Relaxed structures from a DFT study of gaseous V(SiH3)Cl3; name: trichloro(silyl)vanadium

They can include metastable forms and fragments. An ion may have rearranged or come apart. Learned potentials proposed many of the starting structures.

The neutral form of V(SiH3)Cl3 (3 Cl, 3 H, 1 Si and 1 V atoms, doublet), relaxed in ωB97X-D3(BJ):
8
pbc="F F F"
V 0.043 -0.52 -1.226
Si -0.012 0.385 1.037
H 1.376 0.464 1.546
H -0.619 1.732 0.951
H -0.834 -0.51 1.882
Cl 1.167 1.102 -2.052
Cl 0.939 -2.327 -0.572
Cl -2.06 -0.325 -1.565

The cation of V(SiH3)Cl3 (3 Cl, 3 H, 1 Si and 1 V atoms, charge +1, triplet), relaxed in ωB97X-D3(BJ):
8
pbc="F F F"
V 0.19 0.268 -1.823
Si -0.108 -0.355 1.497
H 1.036 -0.39 2.414
H -0.395 0.972 0.919
H -1.299 -1.121 1.878
Cl 1.783 1.545 -2.297
Cl 0.627 -1.413 -0.265
Cl -1.836 0.494 -2.322

The anion of V(SiH3)Cl3 (3 Cl, 3 H, 1 Si and 1 V atoms, charge -1, triplet), relaxed in ωB97X-D3(BJ):
8
pbc="F F F"
V 0.008 -0.438 -1.202
Si -0.006 0.416 1.142
H 1.352 0.515 1.774
H -0.582 1.793 1.296
H -0.798 -0.422 2.103
Cl 1.256 1.054 -2.311
Cl 0.927 -2.472 -1.024
Cl -2.156 -0.447 -1.779

The neutral form of V(SiH3)Cl2 (2 Cl, 3 H, 1 Si and 1 V atoms, triplet), relaxed in ωB97X-D3(BJ):
7
pbc="F F F"
V -1.113 0.934 0.302
Si 0.747 -0.653 -0.214
H 0.225 -2.015 -0.489
H 1.491 -0.169 -1.406
H 1.679 -0.713 0.942
Cl -2.968 -0.172 0.221
Cl -0.061 2.789 0.645

The cation of V(SiH3)Cl2 (2 Cl, 3 H, 1 Si and 1 V atoms, charge +1, quartet), relaxed in ωB97X-D3(BJ):
7
pbc="F F F"
V -1.447 0.66 0.825
Si 0.961 -0.339 -0.107
H -0.28 -0.879 0.61
H 0.854 -0.574 -1.547
H 2.138 -0.81 0.627
Cl -2.913 0.229 -0.704
Cl 0.687 1.712 0.296

The anion of V(SiH3)Cl2 (2 Cl, 3 H, 1 Si and 1 V atoms, charge -1, quartet), relaxed in ωB97X-D3(BJ):
7
pbc="F F F"
V -1.117 0.874 0.573
Si 0.758 -0.686 -0.188
H 0.477 -2.17 -0.17
H 1.222 -0.482 -1.608
H 2.061 -0.621 0.571
Cl -3.148 0.124 -0.223
Cl -0.254 2.96 1.044
